Relaxed surfaces of Y3Si4Na (Pmmn)

Miller indices refer to the conventional cell with roughly a = 4.2 Å, b = 3.9 Å, c = 21.6 Å. A slab's termination, or an adsorbate's site, needn't be the most stable one. Unless it was free, the lattice is the bulk crystal's, which may come from another functional.

A (001) slab (2 Na, 8 Si and 6 Y atoms), relaxed in r2SCAN:
16
Lattice="3.8247 0 0 0 4.3545 0 0 0 34.4775" pbc="T T F"
Na 2.869 3.266 7.717
Si 0.956 1.089 8.704
Si 2.869 1.089 10.173
Y 0.956 3.266 10.748
Y 2.869 1.089 13.135
Si 0.956 3.266 13.798
Si 2.869 3.266 15.4
Y 0.956 1.089 16.082
Y 2.869 3.266 18.396
Si 0.956 1.089 19.077
Si 2.869 1.089 20.68
Y 0.956 3.266 21.343
Y 2.869 1.089 23.729
Si 0.956 3.266 24.304
Si 2.869 3.266 25.774
Na 0.956 1.089 26.76

A (112) slab (8 Na, 32 Si and 24 Y atoms), relaxed in r2SCAN:
64
Lattice="5.7957 0 0 -0.7476 22.0275 0 0 0 24.7223" pbc="T T F"
Si 2.129 0.116 7.72
Si 4.577 10.642 7.671
Na 1.676 11.774 7.73
Si 2.786 16.88 7.694
Si 0.555 5.507 7.823
Y -0.079 17.342 7.839
Y 5.004 0.788 7.968
Y 3.42 6.177 8.016
Na 4.42 13.858 8.239
Si 1.52 15.003 8.473
Y 2.873 19.628 8.495
Y 2.026 2.983 8.617
Y 0.389 8.443 8.604
Si -0.026 20.353 8.576
Si 4.931 3.737 8.679
Si 3.299 9.069 8.772
Si 0.326 15.952 10.379
Si 1.925 10.101 10.47
Y 3.204 16.531 10.542
Si 4.508 21.401 10.495
Si 3.652 4.828 10.598
Y 2.346 0.052 10.672
Na 4.817 11.126 10.736
Y 0.736 5.487 10.767
Na 1.943 13.159 11.099
Y 0.313 18.848 11.198
Y 5.261 2.261 11.294
Y 3.592 7.772 11.406
Si 4.846 14.183 11.395
Si 3.222 19.475 11.391
Si 2.357 2.921 11.499
Si 0.689 8.325 11.547
Si 3.612 15.203 13.175
Si 1.943 20.606 13.223
Si 1.078 4.052 13.331
Si 5.25 9.344 13.327
Y 0.709 15.755 13.316
Y 4.835 21.266 13.428
Y 3.988 4.679 13.524
Na 2.357 10.369 13.624
Na 5.279 12.401 13.986
Y 3.564 18.04 13.955
Y 2.703 1.448 14.05
Si 0.648 18.699 14.124
Si 5.588 2.126 14.228
Y 1.096 6.997 14.18
Si 3.974 7.575 14.343
Si 2.375 13.427 14.252
Si 1.002 14.458 15.951
Si -0.631 19.79 16.044
Si 4.327 3.174 16.146
Y 3.912 15.084 16.119
Y 2.275 20.544 16.106
Y 1.428 3.899 16.227
Si 2.78 8.524 16.25
Na -0.119 9.669 16.483
Y 0.881 17.35 16.706
Y 0.044 0.711 16.754
Y 4.379 6.185 16.883
Si 3.745 18.02 16.899
Si 2.919 1.384 17.003
Si 1.515 6.647 17.028
Na 2.625 11.753 16.992
Si -0.276 12.885 17.052

A (111) slab (8 Na, 32 Si and 24 Y atoms), relaxed in r2SCAN with the first 24 atoms held:
64
Lattice="5.7957 0 0 2.5241 21.4579 0 0 0 26.4589" pbc="T T F"
Si 6.871 14.46 11.222
Y 3.973 15.026 11.299
Y 6.871 17.391 11.618
Si 3.973 18.052 11.708
Si 2.711 8.64 11.885
Na 5.609 9.695 12.028
Na 2.711 11.763 12.307
Si 5.609 12.818 12.45
Si 4.347 3.405 12.628
Y 1.449 4.067 12.717
Y 4.347 6.432 13.037
Si 1.449 6.998 13.113
Si 2.711 19.444 13.345
Y 5.609 20.115 13.436
Y 0.187 0.958 13.747
Si 3.085 1.629 13.838
Si 4.347 14.075 14.07
Y 7.245 14.641 14.146
Y 4.347 17.006 14.466
Si 7.245 17.668 14.555
Si 5.983 8.255 14.733
Na 3.085 9.31 14.876
Na 5.983 11.378 15.155
Si 3.085 12.433 15.298
Si 7.955 20.212 7.713
Y 5.031 20.911 7.864
Y 5.419 1.683 8.16
Si 2.553 2.411 8.213
Si 3.561 14.977 8.416
Y 6.487 15.462 8.495
Y 3.644 17.799 8.811
Si 6.545 18.532 8.799
Na 2.432 10.026 9.016
Si 5.343 8.904 9.052
Na 5.174 12.106 9.337
Si 2.279 13.25 9.463
Si 1.14 3.731 9.695
Y 4.053 4.429 9.907
Y 1.134 6.808 10.192
Si 4.041 7.438 10.273
Si 5.272 19.813 10.538
Y 8.153 20.52 10.636
Y 2.731 1.317 10.941
Si 5.649 2.023 11.029
Si 1.797 3.006 15.435
Y 4.707 3.701 15.529
Y 1.827 6.053 15.888
Si 4.708 6.66 15.986
Y 3.074 19.745 16.228
Si 5.956 19.001 16.284
Y 3.447 0.573 16.531
Si 0.535 1.272 16.757
Si 1.735 13.652 16.902
Y 4.64 14.309 16.986
Y 7.445 16.65 17.27
Si 4.526 17.35 17.37
Si 3.466 7.811 17.761
Na 6.379 8.957 17.868
Si 6.223 12.209 18.14
Si 4.918 2.575 18.238
Na 3.335 11.067 18.167
Y 2.071 3.254 18.339
Y 5.066 5.563 18.671
Si 2.18 6.056 18.765

A (113) slab (8 Na, 32 Si and 24 Y atoms), relaxed in r2SCAN:
64
Lattice="5.7957 0 0 1.7765 22.9456 0 0 0 25.9325" pbc="T T F"
Si 2.778 17.833 7.487
Na 4.368 14.948 7.629
Y 5.705 18.281 7.699
Si 1.479 15.882 7.983
Si 5.398 0.067 8.282
Y 2.48 0.694 8.629
Y 2.87 20.424 8.687
Si 5.767 21.121 8.875
Si 3.85 5.356 9.181
Y 0.921 5.997 9.449
Y 5.309 2.759 9.597
Si 2.029 10.321 9.554
Si 2.42 3.491 9.771
Na 4.971 11.4 9.845
Si 6.083 16.512 10.01
Na 1.916 13.514 10.187
Y 3.172 17.041 10.249
Y 3.677 8.118 10.387
Si 0.797 8.705 10.637
Si 4.831 14.565 10.718
Si 4.503 21.867 10.921
Y 6.094 19.239 11.245
Y 7.391 22.509 11.196
Si 3.211 19.829 11.521
Si 1.143 4.296 11.822
Y 2.746 1.651 12.133
Y 4.024 4.921 12.098
Si 5.639 2.275 12.433
Si 5.242 9.507 12.461
Si 3.591 15.313 12.635
Na 2.33 10.482 12.742
Y 6.482 15.857 12.863
Y 1.09 7.089 13.069
Na 5.242 12.464 13.191
Si 3.981 7.632 13.297
Si 2.33 13.438 13.471
Si 1.933 20.671 13.499
Y 3.548 18.025 13.835
Y 4.826 21.294 13.799
Si 6.429 18.65 14.11
Si 4.361 3.117 14.411
Y 0.181 0.437 14.736
Y 1.478 3.706 14.688
Si 3.069 1.078 15.012
Si 2.742 8.381 15.215
Si 6.775 14.241 15.295
Y 3.895 14.827 15.546
Y 4.401 5.905 15.683
Na 5.656 9.431 15.745
Si 1.489 6.434 15.922
Na 2.601 11.545 16.087
Si 5.152 19.454 16.162
Y 2.264 20.187 16.335
Si 5.544 12.624 16.379
Y 6.651 16.948 16.484
Si 3.722 17.59 16.751
Si 1.805 1.825 17.058
Y 4.702 2.521 17.246
Y 5.092 22.252 17.304
Si 2.175 22.878 17.65
Si 6.094 7.064 17.949
Y 1.867 4.664 18.234
Na 3.204 7.998 18.304
Si 4.794 5.112 18.446

A (113) slab (12 Na, 48 Si and 36 Y atoms), relaxed in r2SCAN:
96
Lattice="5.7957 0 0 1.7765 22.9456 0 0 0 31.2587" pbc="T T F"
Si 2.781 17.775 7.619
Na 4.36 14.935 7.768
Y 5.706 18.236 7.827
Si 1.47 15.842 8.151
Si 5.395 -0.001 8.329
Y 2.474 0.625 8.656
Y 2.876 20.374 8.789
Si 5.771 21.065 8.969
Si 3.827 5.291 9.055
Y 0.901 5.935 9.321
Si 2.052 10.386 9.463
Y 5.3 2.709 9.555
Si 2.406 3.437 9.708
Na 4.963 11.449 9.766
Y 3.662 8.105 10.162
Si 6.08 16.507 10.171
Na 1.902 13.545 10.31
Si 0.775 8.706 10.396
Y 3.174 17.044 10.396
Si 4.812 14.574 10.872
Si 4.513 21.871 10.993
Y 7.404 22.508 11.253
Y 6.109 19.239 11.376
Si 3.226 19.843 11.645
Si 1.134 4.297 11.73
Y 4.017 4.929 11.978
Y 2.737 1.676 12.153
Si 5.197 9.524 12.213
Si 5.633 2.301 12.424
Na 2.295 10.515 12.564
Si 3.564 15.338 12.799
Y 1.061 7.113 12.863
Y 6.462 15.855 13.027
Si 3.951 7.639 13.066
Na 5.209 12.461 13.203
Si 2.305 13.447 13.588
Si 1.958 20.73 13.595
Y 4.858 21.365 13.875
Y 3.587 18.074 13.993
Si 6.482 18.698 14.26
Si 4.373 3.225 14.372
Y 1.476 3.82 14.629
Y 0.203 0.554 14.782
Si 2.703 8.444 14.946
Si 3.105 1.192 15.049
Na 5.603 9.428 15.301
Y 4.36 6.044 15.547
Si 6.864 14.243 15.498
Y 3.959 14.742 15.712
Si 1.456 6.543 15.761
Na 2.717 11.358 15.957
Si 5.215 19.594 16.21
Si 5.617 12.343 16.313
Y 2.321 20.233 16.477
Y 6.844 16.966 16.63
Si 3.947 17.561 16.887
Si 1.838 2.088 16.999
Y 4.733 2.713 17.265
Y 5.239 22.366 17.383
Si 0.567 0.056 17.663
Si 6.015 7.339 17.67
Na 3.111 8.325 18.055
Y 1.858 4.931 18.232
Si 4.368 13.147 18.193
Y 1.463 13.674 18.396
Si 4.756 5.448 18.46
Na 6.024 10.272 18.695
Si 2.687 18.485 18.834
Si 3.123 11.263 19.045
Y 5.583 19.111 19.106
Y 4.303 15.857 19.281
Si 1.39 16.489 19.528
Si 5.094 0.944 19.614
Y 2.21 1.548 19.883
Y 2.692 21.224 20.005
Si 5.583 21.861 20.265
Si 3.508 6.212 20.387
Y 5.145 3.743 20.862
Na 0.622 7.242 20.949
Si 1.749 12.08 20.862
Si 2.24 4.28 21.087
Y 4.657 12.681 21.097
Na 3.356 9.338 21.493
Si 5.914 17.349 21.551
Y 3.02 18.077 21.703
Si 6.268 10.4 21.795
Y 1.623 14.852 21.938
Si 4.493 15.495 22.204
Si 4.325 22.667 22.29
Y 5.444 0.412 22.47
Y 5.846 20.161 22.602
Si 2.925 20.788 22.93
Si 1.054 4.944 23.107
Y 2.613 2.55 23.432
Na 3.959 5.852 23.491
Si 5.538 3.011 23.64

A (111) slab (8 Na, 32 Si and 24 Y atoms), relaxed in r2SCAN with the first 24 atoms held:
64
Lattice="5.7957 0 0 2.5241 21.4579 0 0 0 26.5131" pbc="T T F"
Si 1.075 3.79 11.24
Y 3.973 4.452 11.33
Y 1.075 6.817 11.649
Si 3.973 7.383 11.726
Si 5.235 19.829 11.958
Y 8.133 20.499 12.048
Y 2.711 1.343 12.359
Si 5.609 2.014 12.45
Si 6.871 14.46 12.682
Y 3.973 15.026 12.759
Y 6.871 17.391 13.078
Si 3.973 18.052 13.168
Si 2.711 8.64 13.345
Na 5.609 9.695 13.488
Na 2.711 11.763 13.768
Si 5.609 12.818 13.91
Si 4.347 3.405 14.088
Y 1.449 4.067 14.177
Y 4.347 6.432 14.497
Si 1.449 6.998 14.574
Si 2.711 19.444 14.806
Y 5.609 20.115 14.896
Y 0.187 0.958 15.207
Si 3.085 1.629 15.298
Si 2.099 9.22 7.64
Na 4.999 10.397 7.632
Na 2.096 12.551 7.932
Si 4.981 13.654 8.262
Si 3.805 4.063 8.421
Y 0.879 4.763 8.522
Y 3.668 7.104 8.793
Si 6.577 7.768 8.864
Si 7.936 20.137 9.124
Y 5.004 20.852 9.26
Si 2.387 2.421 9.524
Y 5.28 1.668 9.578
Si 3.655 14.759 9.809
Y 6.535 15.411 9.901
Si 6.528 18.499 10.237
Y 3.649 17.774 10.275
Si 5.191 9.001 10.425
Na 2.285 10.079 10.606
Na 5.174 12.103 10.906
Si 2.27 13.195 11.021
Si 4.342 14.047 15.539
Y 7.252 14.651 15.604
Y 4.331 17.013 15.892
Si 7.211 17.71 15.981
Si 6.056 8.215 16.324
Na 3.175 9.33 16.478
Na 6.054 11.371 16.789
Si 1.806 2.951 17.012
Y 4.702 3.675 16.985
Si 3.115 12.481 16.955
Y 1.846 6.008 17.306
Si 4.768 6.501 17.38
Si 5.942 19.05 17.71
Y 3.049 19.795 17.673
Y 3.338 0.603 17.984
Si 0.414 1.303 18.137
Si 1.815 13.903 18.382
Y 4.701 14.411 18.426
Y 7.493 16.723 18.714
Si 4.54 17.402 18.804

A (110) slab (8 Na, 32 Si and 24 Y atoms), relaxed in r2SCAN with the first 24 atoms held:
64
Lattice="5.7957 0 0 0 21.2646 0 0 0 26.7945" pbc="T T F"
Si 4.347 3.436 11.96
Y 1.449 4.104 11.96
Y 4.347 6.49 11.96
Si 1.449 7.062 11.96
Si 4.347 14.203 11.96
Y 1.449 14.774 11.96
Y 4.347 17.161 11.96
Si 1.449 17.828 11.96
Y 0.187 1.161 13.397
Si 3.085 1.838 13.397
Si 0.187 8.524 13.397
Na 3.085 9.589 13.397
Na 0.187 11.676 13.397
Si 3.085 12.74 13.397
Si 0.187 19.427 13.397
Y 3.085 20.103 13.397
Si 1.823 3.436 14.834
Y 4.721 4.104 14.834
Y 1.823 6.49 14.834
Si 4.721 7.062 14.834
Si 1.823 14.203 14.834
Y 4.721 14.774 14.834
Y 1.823 17.161 14.834
Si 4.721 17.828 14.834
Si 2.522 1.838 7.715
Si 5.419 19.427 7.715
Y 5.392 1.124 7.769
Y 2.494 20.141 7.769
Si 1.115 3.354 9.015
Si 4.013 17.91 9.015
Y 4.01 4.077 9.125
Y 1.057 6.43 9.121
Si 3.927 6.928 9.111
Si 1.029 14.336 9.111
Y 3.955 14.834 9.121
Y 1.112 17.188 9.125
Si 2.636 8.491 10.381
Na 5.508 9.61 10.382
Na 2.61 11.655 10.382
Si 5.534 12.773 10.381
Y 2.724 1.139 10.572
Si 5.639 1.849 10.566
Si 2.742 19.415 10.566
Y 5.622 20.125 10.572
Y 3.446 1.151 16.217
Y 0.548 20.114 16.217
Si 3.498 8.509 16.327
Na 0.604 9.604 16.301
Na 3.502 11.66 16.301
Si 0.601 12.756 16.327
Si 0.533 1.881 16.367
Si 3.431 19.384 16.367
Si 4.9 3.367 17.666
Y 2.026 4.073 17.662
Y 5.025 6.426 17.706
Si 2.113 7.091 17.718
Si 5.011 14.173 17.718
Y 2.127 14.839 17.706
Y 4.924 17.192 17.662
Si 2.002 17.897 17.666
Si 0.801 8.372 19.126
Si 3.699 12.893 19.126
Na 3.691 9.536 19.289
Na 0.794 11.729 19.289

A (111) slab (8 Na, 32 Si and 24 Y atoms), relaxed in r2SCAN:
64
Lattice="5.7957 0 0 2.5241 21.4579 0 0 0 26.4115" pbc="T T F"
Na 2.005 13.203 7.222
Si 4.816 14.229 7.561
Si 3.815 4.108 8.101
Y 0.861 4.785 8.19
Y 3.653 7.085 8.486
Si 6.548 7.606 8.522
Si 7.943 20.229 8.682
Y 5.015 20.932 8.839
Y 5.302 1.725 9.208
Si 2.406 2.464 9.185
Si 3.586 14.886 9.373
Y 6.479 15.53 9.478
Y 3.658 17.842 9.754
Si 6.535 18.588 9.778
Si 5.236 8.999 9.963
Na 2.297 10.058 10.171
Na 5.124 12.157 10.15
Si 2.212 13.223 10.462
Si 1.139 3.786 10.931
Y 4.021 4.471 11.022
Y 1.101 6.827 11.303
Si 4.01 7.42 11.37
Si 5.259 19.855 11.526
Y 8.148 20.55 11.617
Y 2.737 1.352 11.964
Si 5.634 2.034 12.082
Si 6.801 14.438 12.176
Y 3.909 15.013 12.252
Y 6.857 17.408 12.55
Si 3.966 18.046 12.658
Si 2.761 8.655 13.008
Na 5.63 9.71 13.067
Na 2.689 11.748 13.344
Si 5.559 12.803 13.403
Si 4.354 3.412 13.753
Y 1.462 4.05 13.862
Y 4.411 6.445 14.159
Si 1.519 7.019 14.236
Si 2.685 19.424 14.329
Y 5.582 20.106 14.448
Y 0.172 0.908 14.794
Si 3.06 1.602 14.886
Si 4.31 14.038 15.041
Y 7.218 14.631 15.108
Y 4.299 16.987 15.39
Si 7.18 17.672 15.48
Si 6.108 8.234 15.95
Na 6.023 11.4 16.241
Na 3.196 9.3 16.261
Si 3.084 12.459 16.449
Si 1.785 2.869 16.634
Y 4.661 3.616 16.658
Y 1.841 5.928 16.933
Si 4.733 6.571 17.039
Si 5.914 18.994 17.226
Y 3.018 19.733 17.203
Y 3.305 0.526 17.572
Si 0.377 1.229 17.729
Si 1.772 13.852 17.89
Y 4.667 14.373 17.925
Y 7.459 16.673 18.221
Si 4.505 17.35 18.311
Si 3.503 7.229 18.851
Na 6.315 8.255 19.19

A (110) slab (8 Na, 32 Si and 24 Y atoms), relaxed in r2SCAN with the first 32 atoms held:
64
Lattice="5.7957 0 0 0 21.2646 0 0 0 25.3577" pbc="T T F"
Y 2.711 1.161 10.524
Si 5.609 1.838 10.524
Si 2.711 8.524 10.524
Na 5.609 9.589 10.524
Na 2.711 11.676 10.524
Si 5.609 12.74 10.524
Si 2.711 19.427 10.524
Y 5.609 20.103 10.524
Si 4.347 3.436 11.96
Y 1.449 4.104 11.96
Y 4.347 6.49 11.96
Si 1.449 7.062 11.96
Si 4.347 14.203 11.96
Y 1.449 14.774 11.96
Y 4.347 17.161 11.96
Si 1.449 17.828 11.96
Y 0.187 1.161 13.397
Si 3.085 1.838 13.397
Si 0.187 8.524 13.397
Na 3.085 9.589 13.397
Na 0.187 11.676 13.397
Si 3.085 12.74 13.397
Si 0.187 19.427 13.397
Y 3.085 20.103 13.397
Si 1.823 3.436 14.834
Y 4.721 4.104 14.834
Y 1.823 6.49 14.834
Si 4.721 7.062 14.834
Si 1.823 14.203 14.834
Y 4.721 14.774 14.834
Y 1.823 17.161 14.834
Si 4.721 17.828 14.834
Na 2.483 9.563 7.523
Na 5.38 11.702 7.523
Y 5.41 1.127 7.736
Si 2.542 1.866 7.683
Si 5.368 8.423 7.682
Si 2.47 12.842 7.682
Si 5.44 19.399 7.683
Y 2.512 20.138 7.736
Si 1.127 3.367 8.997
Si 4.024 17.898 8.997
Y 4.044 4.093 9.117
Y 1.139 6.486 9.087
Si 4.05 7.132 9.079
Si 1.152 14.133 9.079
Y 4.037 14.779 9.087
Y 1.146 17.171 9.117
Y 3.464 1.149 16.208
Y 0.566 20.116 16.208
Si 0.552 1.874 16.347
Si 3.45 19.391 16.347
Si 3.496 8.461 16.437
Na 0.625 9.594 16.434
Na 3.523 11.671 16.434
Si 0.598 12.804 16.437
Si 4.937 3.351 17.661
Y 2.089 4.046 17.665
Y 5.081 6.374 17.664
Si 2.192 6.882 17.686
Si 5.09 14.382 17.686
Y 2.183 14.891 17.664
Y 4.987 17.219 17.665
Si 2.039 17.914 17.661

A (102) slab (6 Na, 24 Si and 18 Y atoms), relaxed in r2SCAN:
48
Lattice="3.8247 0 0 0 22.9788 0 0 0 26.293" pbc="T T F"
Y 2.869 2.979 7.826
Na 2.869 8.721 7.812
Y 2.869 14.803 7.844
Y 2.869 20.329 7.911
Si 2.869 5.741 8.638
Si 2.869 11.962 8.726
Si 2.869 0.158 8.765
Si 2.869 17.496 8.832
Si 0.956 10.647 9.127
Si 0.956 4.431 9.371
Si 0.956 16.094 9.544
Si 0.956 21.767 9.488
Na 0.956 7.574 10.432
Y 0.956 1.748 10.565
Y 0.956 13.289 10.622
Y 0.956 19.039 10.635
Y 2.869 4.783 11.575
Na 2.869 10.402 11.695
Y 2.869 21.982 11.699
Y 2.869 16.275 11.751
Si 2.869 1.954 12.805
Si 2.869 7.514 12.9
Si 2.869 13.537 12.876
Si 2.869 19.196 12.882
Si 0.956 0.482 13.411
Si 0.956 6.141 13.417
Si 0.956 12.164 13.393
Si 0.956 17.724 13.488
Y 0.956 3.403 14.542
Na 0.956 9.276 14.598
Y 0.956 20.675 14.594
Y 0.956 14.895 14.718
Y 2.869 0.639 15.658
Y 2.869 6.389 15.671
Y 2.869 17.931 15.728
Na 2.869 12.104 15.861
Si 2.869 3.584 16.749
Si 2.869 20.89 16.805
Si 2.869 15.247 16.922
Si 2.869 9.031 17.166
Si 0.956 2.182 17.461
Si 0.956 19.52 17.528
Si 0.956 7.716 17.567
Si 0.956 13.938 17.655
Y 0.956 4.875 18.449
Y 0.956 22.328 18.382
Na 0.956 10.957 18.481
Y 0.956 16.699 18.467

A (010) slab (6 Na, 24 Si and 18 Y atoms), relaxed in r2SCAN:
48
Lattice="4.3545 0 0 0 21.2646 0 0 0 24.8619" pbc="T T F"
Na 1.089 9.033 7.285
Si 1.089 13.153 7.459
Si 1.089 1.895 7.599
Y 3.266 3.898 7.573
Y 3.266 14.921 7.581
Si 3.266 18.04 7.595
Y 1.089 20.05 7.628
Si 3.266 6.788 7.71
Na 3.266 11.717 9.244
Si 3.266 8.437 9.39
Si 1.089 3.309 9.529
Y 1.089 17.173 9.499
Si 3.266 19.407 9.544
Y 3.266 1.104 9.558
Y 1.089 6.346 9.583
Si 1.089 14.213 9.558
Y 3.266 4.08 11.445
Si 3.266 7.142 11.441
Na 1.089 9.601 11.388
Si 1.089 12.747 11.441
Si 1.089 1.83 11.504
Y 3.266 14.765 11.48
Si 3.266 17.821 11.488
Y 1.089 20.109 11.473
Y 3.266 1.156 13.389
Si 1.089 3.443 13.374
Y 1.089 6.499 13.382
Si 3.266 8.518 13.421
Si 1.089 14.122 13.421
Y 1.089 17.185 13.416
Si 3.266 19.435 13.358
Na 3.266 11.663 13.474
Si 1.089 1.857 15.317
Si 3.266 7.051 15.304
Y 3.266 14.918 15.279
Si 3.266 17.955 15.333
Y 1.089 20.16 15.304
Y 3.266 4.091 15.363
Si 1.089 12.828 15.472
Na 1.089 9.548 15.618
Y 3.266 1.215 17.234
Si 1.089 14.477 17.151
Si 1.089 3.225 17.267
Y 1.089 6.343 17.281
Y 1.089 17.366 17.288
Si 3.266 19.37 17.263
Si 3.266 8.112 17.403
Na 3.266 12.232 17.577
